Relaxed surfaces of Ni2SiO4 (Fd-3m)

Miller indices refer to the conventional cell with roughly a = 8.0 Å. A slab's termination, or an adsorbate's site, needn't be the most stable one. Unless it was free, the lattice is the bulk crystal's, which may come from another functional.

A (100) slab (8 Ni, 16 O and 4 Si atoms), relaxed in RPBE:
28
Lattice="5.8028 0 0 0 5.8028 0 0 0 22.1715" pbc="T T F"
O 4.462 1.243 6.936
O 4.462 4.56 6.936
Ni 5.017 2.901 7.126
Si 4.435 0 7.968
O 2.999 0 8.917
O 0.052 0 8.957
Ni 1.524 1.494 9.086
O 5.723 2.901 9.073
Ni 1.524 4.309 9.086
O 2.965 2.901 9.165
Si 4.349 2.901 10.068
O 4.39 1.512 11.025
O 4.39 4.291 11.025
Ni 0.042 0 11.09
Ni 2.947 0 11.089
O 1.485 1.509 11.142
O 1.485 4.294 11.142
Si 1.444 2.901 12.097
O 0.07 2.901 13.012
Ni 4.429 1.493 13.091
O 2.823 2.901 13.08
Ni 4.429 4.309 13.091
O 2.958 0 13.215
O 0.105 0 13.274
Si 1.546 0 14.211
Ni 2.156 2.901 15.025
O 1.589 1.247 15.241
O 1.589 4.556 15.241

A (100) slab with H added as an adsorbate (1 H, 8 Ni, 16 O and 4 Si atoms, net moment 0.9 μB), relaxed in RPBE with the first 17 atoms held:
29
Lattice="5.8028 0 0 0 5.8028 0 0 0 22.1715" pbc="T T F"
O 4.462 1.243 5.686
O 4.462 4.56 5.686
Ni 5.017 2.901 5.876
Si 4.435 0 6.718
O 0.052 0 7.707
O 2.999 0 7.667
Ni 1.524 1.494 7.836
O 5.723 2.901 7.823
Ni 1.524 4.309 7.836
O 2.965 2.901 7.915
Si 4.349 2.901 8.818
Ni 0.042 0 9.84
Ni 2.947 0 9.839
O 4.39 1.512 9.775
O 4.39 4.291 9.775
O 1.485 1.509 9.892
O 1.485 4.294 9.892
Si 1.544 2.902 10.832
O 0.138 2.923 11.785
O 2.873 2.9 11.803
Ni 4.372 1.513 11.913
Ni 4.341 4.296 11.877
O 0.028 5.786 12.025
O 2.833 5.8 12.156
Si 1.399 0.023 13.008
Ni 0.599 2.685 13.656
O 1.34 4.435 14.039
O 1.244 1.083 14.225
H 1.151 4.814 14.916

A (100) slab with H added as an adsorbate (1 H, 8 Ni, 16 O and 4 Si atoms, net moment 1 μB), relaxed in RPBE with the first 17 atoms held:
29
Lattice="5.8028 0 0 0 5.8028 0 0 0 22.1715" pbc="T T F"
O 4.462 1.243 5.686
O 4.462 4.56 5.686
Ni 5.017 2.901 5.876
Si 4.435 0 6.718
O 0.052 0 7.707
O 2.999 0 7.667
Ni 1.524 1.494 7.836
O 5.723 2.901 7.823
Ni 1.524 4.309 7.836
O 2.965 2.901 7.915
Si 4.349 2.901 8.818
Ni 0.042 0 9.84
Ni 2.947 0 9.839
O 4.39 1.512 9.775
O 4.39 4.291 9.775
O 1.485 1.509 9.892
O 1.485 4.294 9.892
Si 1.484 2.901 10.87
Ni 4.734 1.342 11.802
O 0.126 2.812 11.798
Ni 4.468 4.186 11.85
O 2.789 2.98 11.855
O 3.316 0.048 11.966
O 1.251 5.173 13.527
Si 2.853 5.595 13.591
Ni 3.449 2.609 13.71
O 3.915 4.386 13.988
H 0.74 5.282 14.344
O 3.108 1.057 14.568

A (100) slab with H added as an adsorbate (1 H, 8 Ni, 16 O and 4 Si atoms, net moment 3 μB), relaxed in RPBE with the first 17 atoms held:
29
Lattice="5.8028 0 0 0 5.8028 0 0 0 22.1715" pbc="T T F"
O 4.462 1.243 5.686
O 4.462 4.56 5.686
Ni 5.017 2.901 5.876
Si 4.435 0 6.718
O 0.052 0 7.707
O 2.999 0 7.667
Ni 1.524 1.494 7.836
O 5.723 2.901 7.823
Ni 1.524 4.309 7.836
O 2.965 2.901 7.915
Si 4.349 2.901 8.818
Ni 0.042 0 9.84
Ni 2.947 0 9.839
O 4.39 1.512 9.775
O 4.39 4.291 9.775
O 1.485 1.509 9.892
O 1.485 4.294 9.892
Si 1.469 2.902 10.875
Ni 4.652 1.361 11.774
O 0.071 2.831 11.753
Ni 4.407 4.104 11.82
O 2.741 2.982 11.896
O 3.332 5.77 11.968
Si 3.084 0.275 13.642
O 4.332 1.403 13.717
O 1.678 1.098 13.906
Ni 3.557 3.144 13.866
H 0.988 0.671 14.435
O 3.202 4.788 14.589
